Relaxed surfaces of CaB2O4 (Pbcn)

Miller indices refer to the conventional cell with roughly a = 11.6 Å, b = 4.3 Å, c = 6.2 Å. A slab's termination, or an adsorbate's site, needn't be the most stable one. Unless it was free, the lattice is the bulk crystal's, which may come from another functional.

A (102) slab (32 B, 16 Ca and 64 O atoms), relaxed in r2SCAN with the first 34 atoms held:
112
Lattice="4.2842 0 0 0 24.0138 0 0 0 28.3704" pbc="T T F"
O 1.166 2.419 11.889
O 3.118 14.426 11.889
Ca 3.316 7.599 12.69
Ca 0.968 19.606 12.69
O 3.118 0.772 13.491
O 1.166 12.779 13.491
O 2.793 5.429 13.913
O 0.976 6.885 13.901
O 1.492 17.436 13.913
O 3.308 18.892 13.901
B 1.408 5.639 14.005
B 0.734 11.647 14.021
B 2.876 17.646 14.005
B 3.55 23.654 14.021
Ca 1.174 1.994 14.185
O 0.65 4.486 14.165
O 3.634 11.51 14.205
Ca 3.11 14.001 14.185
O 3.634 16.493 14.165
O 0.65 23.517 14.205
B 3.55 4.349 14.349
B 0.734 16.356 14.349
B 2.876 10.356 14.366
B 1.408 22.363 14.366
O 3.308 9.111 14.47
O 1.492 10.567 14.457
O 0.976 21.117 14.47
O 2.793 22.574 14.457
O 3.118 3.217 14.88
O 1.166 15.223 14.88
Ca 0.968 8.397 15.68
Ca 3.316 20.404 15.68
O 1.166 1.57 16.481
O 3.118 13.577 16.481
O 2.756 3.614 7.494
O 0.621 2.683 7.769
O 3.331 23.307 7.751
B 1.43 3.84 7.856
B 3.539 2.69 8.119
O 0.847 21.89 8.148
B 3.74 22.095 8.059
Ca 1.3 0.357 8.246
O 1.014 5.009 8.311
B 1.597 20.752 8.412
O 2.99 20.961 8.389
O 1.196 19.536 8.748
O 3.109 1.766 8.993
Ca 3.44 18.927 9.684
Ca 0.996 6.478 9.826
O 1.194 23.983 10.519
O 3.111 12.017 10.63
O 2.761 16.519 10.677
O 3.247 6.116 10.816
O 0.622 15.553 10.89
B 1.383 16.734 10.882
O 0.921 17.96 11.004
B 2.851 4.875 11.143
B 3.526 10.853 11.062
B 0.762 22.856 11.057
Ca 3.148 1.2 11.164
O 0.634 10.679 11.235
B 3.53 15.483 11.197
O 1.469 4.73 11.269
B 1.392 9.525 11.326
Ca 1.159 13.134 11.253
O 3.664 22.72 11.254
O 3.614 3.761 11.376
O 0.953 8.269 11.351
O 2.774 9.727 11.436
B 2.902 21.572 11.392
B 0.711 3.589 11.514
O 3.333 20.32 11.47
O 1.521 21.778 11.497
O 1.51 6.269 16.935
B 3.573 12.407 16.857
O 2.763 18.232 16.874
O 0.951 19.69 16.901
B 2.892 6.471 17.044
O 3.331 7.727 17.02
O 0.67 12.235 16.995
B 1.382 18.438 16.978
Ca 3.125 2.861 17.118
O 3.65 5.317 17.136
O 2.815 11.266 17.101
O 0.62 17.289 17.116
B 0.754 0.513 17.174
B 1.434 11.121 17.228
Ca 1.136 14.796 17.206
B 0.758 5.143 17.308
B 3.522 17.153 17.314
O 3.363 22.05 17.367
O 3.662 0.443 17.481
B 2.901 23.275 17.489
O 1.038 9.88 17.554
O 1.173 3.979 17.74
O 1.523 23.49 17.693
O 3.09 16.026 17.852
Ca 3.289 9.518 18.544
Ca 0.844 21.082 18.687
O 1.175 14.229 19.377
O 3.088 20.474 19.622
O 1.294 19.049 19.982
B 2.687 19.258 19.958
O 3.27 10.987 20.06
Ca 2.984 15.639 20.124
O 3.437 18.119 20.223
B 0.745 13.306 20.251
B 0.544 17.915 20.312
B 2.855 12.156 20.514
O 3.663 13.313 20.601
O 0.953 16.703 20.619
O 1.529 12.382 20.876
